Relaxed crystal structures

PI3 (P63), relaxed in r2SCAN+D4:
{"group": "P6_3", "cell": {"a": 7.135, "c": 7.44}, "sites": [["P", "2b", "2/3", "1/3", 0.148], ["I", "6c", 0.3424, 0.0293, 0.0072]]}

PH2I2 (C2), relaxed in r2SCAN+D4:
{"group": "C2", "cell": {"a": 12.607, "b": 5.064, "c": 9.644, "beta": 122.98}, "sites": [["P", "2a", 0, 0, 0], ["P", "2b", 0, 0.1382, 0.5], ["H", "4c", 0.001, 0.2968, 0.6192], ["H", "4c", 0.1088, 0.9778, 0.5748], ["I", "4c", 0.0957, 0.7072, 0.8893], ["I", "4c", 0.2255, 0.0597, 0.3116]]}

(P2I4)(NH3) (P1), relaxed in r2SCAN+D4:
{"group": "P1", "cell": {"a": 6.727, "b": 6.999, "c": 8.071, "alpha": 56.97, "beta": 60.67, "gamma": 66.46}, "sites": [["P", "1a", 0.1551, -0.2699, 0.2521], ["P", "1a", 0, 0, 1], ["I", "1a", 1.0196, 0.7996, 0.8125], ["I", "1a", 0.4078, 0.4173, 0.1411], ["I", "1a", 0.7812, 0.5899, 0.506], ["I", "1a", 0.3566, 1.1726, 0.77], ["N", "1a", -0.0693, 0.1528, 0.2757], ["H", "1a", 0.0306, 0.1224, 0.3523], ["H", "1a", -0.2319, 0.1304, 0.3822], ["H", "1a", -0.0778, 0.3219, 0.1683]]}

(PI3)(NH3) (Cm), relaxed in r2SCAN+D4:
{"group": "Cm", "cell": {"a": 11.691, "b": 7.907, "c": 4.334, "beta": 95.18}, "sites": [["P", "2a", 0, 0, 0], ["I", "2a", 0.7813, 0, -0.0957], ["I", "4b", 0.0239, 0.2489, 0.3629], ["N", "2a", 0.2229, 0, 0.9882], ["H", "4b", 0.2645, 0.1044, 0.0758], ["H", "2a", 0.2286, 0, 0.7563]]}

(PH3I2)(PI2Cl) (P1), relaxed in r2SCAN+D4:
{"group": "P1", "cell": {"a": 6.806, "b": 10.066, "c": 4.621, "alpha": 75.57, "beta": 108.56, "gamma": 96.48}, "sites": [["P", "1a", 0, 0, 0], ["P", "1a", 0.4979, 0.3955, 0.5125], ["I", "1a", 0.7664, 0.675, -0.086], ["I", "1a", 0.7097, 0.0477, 0.1757], ["I", "1a", 0.2565, 0.9029, 0.5086], ["I", "1a", 0.1638, 0.5282, 0.2386], ["Cl", "1a", 0.1267, 0.2005, -0.1064], ["H", "1a", 0.6737, 0.4568, 0.4267], ["H", "1a", 0.567, 0.3628, 0.8411], ["H", "1a", 0.477, 0.2651, 0.4428]]}

(PH4)(PI2Cl)I (P1), relaxed in r2SCAN+D4:
{"group": "P1", "cell": {"a": 8.085, "b": 6.773, "c": 6.034, "alpha": 61.38, "beta": 58.74, "gamma": 75.97}, "sites": [["P", "1a", 0, 0, 0], ["P", "1a", 0.4356, 0.5305, 0.412], ["Cl", "1a", 0.2887, 0.8722, 0.8995], ["I", "1a", 0.5752, 0.1892, 0.0524], ["I", "1a", 0.0079, 0.2818, 0.1461], ["I", "1a", 0.8243, 0.6773, 0.4807], ["H", "1a", 0.5004, 0.3414, 0.5859], ["H", "1a", 0.3709, 0.6894, 0.5258], ["H", "1a", 0.5846, 0.6296, 0.1325], ["H", "1a", 0.2825, 0.4746, 0.4081]]}

(H3PO)(PI3) (P1), relaxed in r2SCAN+D4:
{"group": "P1", "cell": {"a": 7.408, "b": 7.834, "c": 4.328, "alpha": 83.91, "beta": 96.25, "gamma": 121.11}, "sites": [["P", "1a", 0, 0, 0], ["P", "1a", 0.5708, 0.312, 0.7437], ["I", "1a", 0.6046, 0.7872, 0.9687], ["I", "1a", 1.0437, 0.2789, 0.2975], ["I", "1a", 0.0917, 0.7969, 0.4039], ["O", "1a", 0.4145, 0.2188, -0.0105], ["H", "1a", 0.7781, 0.4464, 0.8579], ["H", "1a", 0.5332, 0.4258, 0.5], ["H", "1a", 0.596, 0.1782, 0.5861]]}

(P2I4)(NH3) (P1), relaxed in r2SCAN+D4:
{"group": "P1", "cell": {"a": 16.875, "b": 7.83, "c": 4.367, "alpha": 76.92, "beta": 83.08, "gamma": 79.59}, "sites": [["P", "1a", 0, 0, 0], ["P", "1a", 0.5229, 0.5065, 0.535], ["P", "1a", 0.4186, 0.4533, 0.31], ["P", "1a", 0.6281, 0.3764, 0.2502], ["I", "1a", 0.8527, -0.0412, 1.0455], ["I", "1a", -0.018, 0.2672, 0.2437], ["I", "1a", 0.0483, 0.7405, 0.4384], ["I", "1a", 0.5207, 0.7945, 0.1575], ["I", "1a", 0.3112, 0.6701, 0.5272], ["I", "1a", 0.7318, 0.5203, 0.4025], ["I", "1a", 0.3935, 0.1721, 0.6731], ["I", "1a", 0.6419, 0.0841, 0.6148], ["N", "1a", 0.1521, 1.0284, -0.1022], ["N", "1a", 0.2, 0.3092, 1.2699], ["H", "1a", 0.1668, 0.1105, 0.6888], ["H", "1a", 0.1734, 1.0665, 0.0755], ["H", "1a", 0.1795, 0.9028, 0.8923], ["H", "1a", 0.151, 0.3655, 1.1476], ["H", "1a", 0.2483, 0.2978, 1.109], ["H", "1a", 0.2094, 0.4015, 0.386]]}

(P2I4)(NH3) (P1), relaxed in r2SCAN+D4:
{"group": "P1", "cell": {"a": 16.279, "b": 7.603, "c": 4.584, "alpha": 79.38, "beta": 92.21, "gamma": 94.64}, "sites": [["P", "1a", 0, 0, 0], ["P", "1a", 0.562, 0.4802, 0.1396], ["P", "1a", 0.4576, 0.3634, -0.1175], ["P", "1a", 0.6694, 0.3952, -0.0814], ["I", "1a", 0.8835, 0.126, 0.6993], ["I", "1a", 0.0874, 0.3028, 0.0446], ["I", "1a", 0.2005, 0.7725, 0.2755], ["I", "1a", 0.5596, 0.7609, -0.2333], ["I", "1a", 0.3466, 0.5339, 0.0566], ["I", "1a", 0.7761, 0.5934, 0.1226], ["I", "1a", 0.4243, 0.0657, 0.2052], ["I", "1a", 0.6776, 0.1075, 0.2695], ["N", "1a", 0.0385, -0.1016, -0.2428], ["N", "1a", 0.2405, 0.141, 0.6554], ["H", "1a", 0.1905, 0.1601, 0.5121], ["H", "1a", 0.2268, 0.0331, -0.174], ["H", "1a", 0.0849, 0.8176, 0.8286], ["H", "1a", 0.2892, 0.1135, 0.5403], ["H", "1a", 0.2542, 0.2548, 0.7421], ["H", "1a", 0.0289, -0.0732, 0.534]]}

(P2I4)(NH3) (P1), relaxed in r2SCAN+D4:
{"group": "P1", "cell": {"a": 15.788, "b": 7.327, "c": 4.906, "alpha": 79.61, "beta": 78.4, "gamma": 88.27}, "sites": [["P", "1a", 0, 0, 0], ["P", "1a", 0.4738, 0.3978, 0.3129], ["P", "1a", 0.3974, 0.2319, 0.0946], ["P", "1a", 0.6027, 0.3004, 0.0759], ["I", "1a", 0.8794, -0.2184, 0.3751], ["I", "1a", -0.0411, 0.2896, 0.1971], ["I", "1a", 0.1211, 0.847, 0.2133], ["I", "1a", 0.4828, 0.6839, -0.0456], ["I", "1a", 0.2673, 0.4325, 0.0603], ["I", "1a", 0.696, 0.5107, 0.2315], ["I", "1a", 0.3355, -0.0059, 0.5106], ["I", "1a", 0.6024, 0.0102, 0.4219], ["N", "1a", 0.107, 0.1846, -0.2968], ["N", "1a", 0.7663, 0.158, 0.8451], ["H", "1a", 0.1468, 0.2434, 0.8028], ["H", "1a", 0.7929, 0.0671, 0.9857], ["H", "1a", 0.144, 1.1083, 0.5709], ["H", "1a", 0.8076, 0.2666, 0.7692], ["H", "1a", 0.7635, 0.0932, 0.6811], ["H", "1a", 0.0784, 0.2866, 0.5845]]}

(P2I4)(NH3) (P1), relaxed in PBE+D3:
{"group": "P1", "cell": {"a": 15.773, "b": 7.294, "c": 4.534, "alpha": 80.05, "beta": 78.14, "gamma": 87.66}, "sites": [["P", "1a", 0, 0, 0], ["P", "1a", 0.4718, 0.3795, 0.3549], ["P", "1a", 0.3962, 0.2239, 0.1004], ["P", "1a", 0.6032, 0.2873, 0.0847], ["I", "1a", 0.8743, -0.224, 0.3912], ["I", "1a", -0.0474, 0.29, 0.2271], ["I", "1a", 0.1151, 0.8274, 0.2502], ["I", "1a", 0.4773, 0.6763, -0.0092], ["I", "1a", 0.2664, 0.4356, 0.0578], ["I", "1a", 0.6928, 0.5058, 0.2596], ["I", "1a", 0.3279, -0.0164, 0.5436], ["I", "1a", 0.5958, -0.0024, 0.4691], ["N", "1a", 0.1078, 0.1804, -0.2773], ["N", "1a", 0.7577, 0.1446, 0.8795], ["H", "1a", 0.1429, 0.2428, 0.8447], ["H", "1a", 0.7886, 0.0734, 1.0425], ["H", "1a", 0.1502, 0.1035, 0.5882], ["H", "1a", 0.7966, 0.2519, 0.7592], ["H", "1a", 0.7539, 0.0554, 0.7318], ["H", "1a", 0.0809, 0.2814, 0.5824]]}

(H3PO)(PI3) (P1), relaxed in vdW-DF2:
{"group": "P1", "cell": {"a": 7.388, "b": 7.483, "c": 4.695, "alpha": 74.87, "beta": 95.83, "gamma": 109.03}, "sites": [["P", "1a", 0, 0, 0], ["P", "1a", 0.4869, 0.3113, 0.6576], ["I", "1a", 0.639, 0.8123, 0.9547], ["I", "1a", -0.0183, 0.2811, 0.21], ["I", "1a", 0.1068, 0.7699, 0.4543], ["O", "1a", 0.3882, 0.2187, -0.0478], ["H", "1a", 0.6868, 0.4001, 0.6783], ["H", "1a", 0.4254, 0.464, 0.4762], ["H", "1a", 0.4685, 0.1861, 0.4712]]}
